Relaxed structures from a DFT study of the aqueous equilibrium [Mn(H2O)6]²⁺ + C6H4O2²⁻ ⇌ [Mn(C6H4O2)(H2O)4] + 2 H2O; ligand, in any protonation state: catecholate

They can include metastable forms and fragments. Learned potentials proposed many of the starting structures.

A dissolved species (6 C, 12 H, 1 Mn and 6 O atoms, sextet), relaxed in B3LYP-D4 in a continuum of water:
25
pbc="F F F"
Mn 1.324 -0.073 -0.46
O 0.054 1.004 0.811
C -1.178 0.482 0.822
C -2.227 1.017 1.587
C -3.51 0.442 1.574
C -3.758 -0.684 0.786
C -2.722 -1.238 0.012
C -1.433 -0.681 0.01
O -0.425 -1.183 -0.713
H -2.023 1.9 2.201
H -4.308 0.881 2.18
H -4.753 -1.14 0.767
H -2.907 -2.121 -0.609
O 0.99 1.181 -2.365
O 2.255 -1.466 1.119
O 2.685 -1.245 -1.836
O 3.069 1.305 0.034
H 0.077 1.5 -2.445
H 1.539 1.979 -2.426
H 1.61 -2.086 1.495
H 2.63 -1.002 1.885
H 2.969 -0.805 -2.653
H 3.496 -1.605 -1.442
H 3.728 1.445 -0.665
H 2.821 2.195 0.331

A dissolved species (6 C, 10 H, 1 Mn and 5 O atoms, sextet), relaxed in B3LYP-D4 in a continuum of water:
22
pbc="F F F"
Mn 1.212 0.88 0.441
O 0.659 -1.104 0.501
C -0.518 -1.305 -0.109
C -1.133 -2.563 -0.19
C -2.369 -2.727 -0.841
C -3.002 -1.625 -1.42
C -2.402 -0.355 -1.35
C -1.169 -0.169 -0.706
O -0.562 1.022 -0.616
H -0.629 -3.42 0.267
H -2.828 -3.718 -0.89
H -3.964 -1.743 -1.928
H -2.891 0.515 -1.801
O 2.433 2.005 -1.009
O 3.167 0.436 1.436
O 0.688 2.214 2.114
H -0.084 2.79 1.992
H 3.134 -0.195 2.173
H 3.204 2.503 -0.693
H 3.704 1.178 1.757
H 1.379 2.781 2.494
H 1.968 2.6 -1.619

A dissolved species (6 C, 14 H, 1 Mn and 7 O atoms, sextet), relaxed in B3LYP-D4 in a continuum of water:
28
pbc="F F F"
Mn -0.231 -0.849 -1.629
O 0.993 -0.472 0.107
C 0.606 0.415 1.018
C 0.994 1.769 1.025
C 0.502 2.653 1.997
C -0.382 2.204 2.981
C -0.773 0.855 3.003
C -0.283 -0.017 2.04
O -0.66 -1.341 2.025
H 1.69 2.116 0.256
H 0.815 3.701 1.979
H -0.769 2.893 3.736
H -1.46 0.479 3.766
O -2.118 -1.321 -0.462
O 0.558 -2.992 -1.376
O -0.933 1.347 -1.532
O -1.024 -1.186 -3.447
O 1.953 -0.026 -2.326
H -0.066 -1.78 1.384
H -2.573 -2.134 -0.735
H -1.921 -1.441 0.488
H 1.36 -3.064 -0.833
H 0.758 -3.475 -2.193
H -0.54 1.827 -0.781
H -0.698 1.869 -2.316
H -0.396 -1.274 -4.177
H 2.042 -0.041 -1.344
H 2.555 -0.713 -2.652

A dissolved species (6 C, 12 H, 1 Mn and 6 O atoms, sextet), relaxed in B3LYP-D4 in a continuum of water:
25
pbc="F F F"
Mn 1.061 1.368 1.398
O 0.334 0.959 -0.438
C -0.111 -0.006 -1.224
C 0.014 0.084 -2.63
C -0.47 -0.908 -3.486
C -1.103 -2.041 -2.965
C -1.24 -2.164 -1.577
C -0.759 -1.172 -0.725
O -0.889 -1.294 0.651
H 0.508 0.972 -3.034
H -0.353 -0.791 -4.567
H -1.487 -2.824 -3.623
H -1.729 -3.039 -1.139
O 0.292 3.522 1.186
O 1.653 -0.857 1.68
O -0.866 0.855 2.436
O 2.671 2.082 2.328
H -1.387 -2.098 0.869
H -0.662 3.616 1.031
H 0.488 4.112 1.931
H 0.808 -1.293 1.438
H 1.838 -1.131 2.591
H -1.13 0.059 1.926
H -0.811 0.569 3.361
H 3.33 1.422 2.583

A dissolved species (6 C, 14 H, 1 Mn and 7 O atoms, sextet), relaxed in B3LYP-D4 in a continuum of water:
28
pbc="F F F"
Mn -0.784 1.361 0.5
O 0.807 -0.211 -1.8
C 0.976 -1.362 -1.127
C 1.659 -2.442 -1.717
C 1.858 -3.66 -1.05
C 1.363 -3.817 0.247
C 0.679 -2.757 0.858
C 0.465 -1.523 0.211
O -0.196 -0.547 0.835
H 2.041 -2.304 -2.734
H 2.395 -4.474 -1.546
H 1.505 -4.757 0.788
H 0.287 -2.869 1.874
O -1.529 0.784 -1.544
O 1.197 1.922 -0.454
O -0.194 2.094 2.549
O -2.871 1.139 1.338
O -1.357 3.526 0.116
H -0.639 0.332 -1.786
H 0.504 1.583 2.99
H 1.948 1.848 0.154
H -3.178 1.837 1.939
H -2.243 3.668 -0.255
H -3.578 1.043 0.679
H -1.652 1.505 -2.179
H -0.754 3.996 -0.482
H 1.2 1.062 -1.017
H 0.09 3.02 2.61

A dissolved species (6 C, 14 H, 1 Mn and 7 O atoms, sextet), relaxed in B3LYP-D4 in a continuum of water:
28
pbc="F F F"
Mn -0.527 -0.546 -1.507
O 1.914 -0.817 0.584
C 1.357 -0.045 1.574
C 2.074 0.132 2.761
C 1.588 0.938 3.799
C 0.352 1.572 3.639
C -0.373 1.406 2.456
C 0.097 0.609 1.385
O -0.606 0.502 0.268
H 3.036 -0.381 2.859
H 2.168 1.061 4.717
H -0.052 2.204 4.436
H -1.336 1.908 2.323
O 0.347 -2.286 -0.739
O -0.609 -1.373 -3.635
O -1.225 1.35 -2.6
O 1.636 0.193 -1.957
O -2.705 -1.207 -1.316
H 1.232 -1.466 0.135
H -0.255 -2.82 -0.202
H -0.494 -2.335 -3.686
H -1.405 -1.186 -4.157
H -1.484 2.051 -1.981
H -1.979 1.259 -3.204
H 2.009 0.02 -1.061
H 1.697 1.153 -2.082
H -3.234 -1.205 -2.13
H -3.224 -0.692 -0.677

A dissolved species (6 C, 12 H, 1 Mn and 6 O atoms, sextet), relaxed in B3LYP-D4 in a continuum of water:
25
pbc="F F F"
Mn 1.392 -1.334 0.022
O 0.168 2.108 0.634
C -1.016 1.579 0.174
C -1.965 2.396 -0.433
C -3.158 1.835 -0.916
C -3.38 0.461 -0.782
C -2.42 -0.358 -0.172
C -1.216 0.18 0.317
O -0.263 -0.542 0.905
H -1.768 3.467 -0.524
H -3.905 2.475 -1.392
H -4.307 0.018 -1.155
H -2.587 -1.434 -0.07
O 1.472 -2.9 1.683
O 3.218 -0.503 1.01
O 1.634 0.479 -1.379
O 1.687 -2.717 -1.384
H 0.601 1.401 1.151
H 2.326 -3.335 1.837
H 1.179 -2.601 2.559
H 3.364 0.451 0.895
H 3.313 -0.666 1.962
H 2.526 0.627 -1.729
H 1.395 1.306 -0.92
H 1.707 -2.393 -2.295

A dissolved species (6 C, 10 H, 1 Mn and 5 O atoms, sextet), relaxed in B3LYP-D4 in a continuum of water:
22
pbc="F F F"
Mn -1.023 -1.459 -0.85
O -0.608 -0.4 1.192
C 0.061 0.796 1.012
C 0.437 1.626 2.061
C 1.115 2.825 1.786
C 1.4 3.164 0.46
C 1.015 2.322 -0.591
C 0.334 1.113 -0.345
O -0.051 0.284 -1.307
H 0.2 1.333 3.088
H 1.413 3.481 2.607
H 1.927 4.095 0.235
H 1.237 2.587 -1.628
O 0.472 -2.963 -0.18
O -0.778 -2.231 -2.948
O -2.893 -2.074 -0.604
H -1.159 -3.101 -3.149
H 0.379 -3.868 -0.519
H -3.407 -1.627 0.082
H 0.124 -2.258 -3.306
H -0.785 -0.59 2.127
H 0.591 -3.056 0.779

A dissolved species with 12 outer waters (6 C, 36 H, 1 Mn and 18 O atoms, sextet), relaxed in B3LYP-D4 in a continuum of water:
61
pbc="F F F"
Mn 0.146 0.289 -0.558
O -1.112 1.397 0.787
C -2.384 0.96 0.728
C -3.459 1.687 1.258
C -4.77 1.188 1.19
C -5.015 -0.047 0.586
C -3.949 -0.787 0.048
C -2.635 -0.304 0.108
O -1.588 -0.983 -0.4
H -3.255 2.653 1.729
H -5.594 1.771 1.61
H -6.033 -0.442 0.528
H -4.129 -1.756 -0.427
O -0.633 1.289 -2.415
O 1.269 -0.896 1.025
O 1.26 -1.023 -2.021
O 1.701 1.875 -0.565
H -1.413 0.883 -2.866
H -0.817 2.258 -2.356
H 0.723 -1.696 1.207
H 1.45 -0.458 1.908
H 1.421 -0.594 -2.875
H 2.151 -1.239 -1.647
H 2.625 1.683 -0.28
H 1.39 2.68 -0.105
O -1.07 3.991 -2.141
H -0.714 4.065 -1.221
H -0.457 4.5 -2.693
O -2.745 0.048 -3.654
H -2.66 0.06 -4.619
H -2.53 -0.881 -3.384
O 0.965 -4.464 -0.832
H 0.615 -5.367 -0.846
H 0.399 -3.977 -0.183
O 3.663 -4.22 -0.438
H 3.901 -4.593 0.424
H 2.688 -4.371 -0.526
O -2.059 -2.367 -2.584
H -1.872 -1.884 -1.722
H -1.188 -2.641 -2.907
O 3.438 -1.484 -0.462
H 2.716 -1.358 0.204
H 3.655 -2.447 -0.426
O -0.512 -2.965 0.917
H -1.071 -3.334 1.615
H -1.056 -2.263 0.444
O 1.778 0.289 3.346
H 2.575 0.846 3.178
H 1.016 0.916 3.418
O 4.041 1.753 2.726
H 4.822 1.458 3.217
H 4.208 1.486 1.791
O -0.112 3.781 0.39
H -0.613 2.941 0.615
H -0.253 4.392 1.128
O -0.435 1.899 3.319
H -1.148 1.549 3.873
H -0.713 1.701 2.38
O 4.247 1.056 0.076
H 4.974 1.397 -0.466
H 4.158 0.098 -0.152
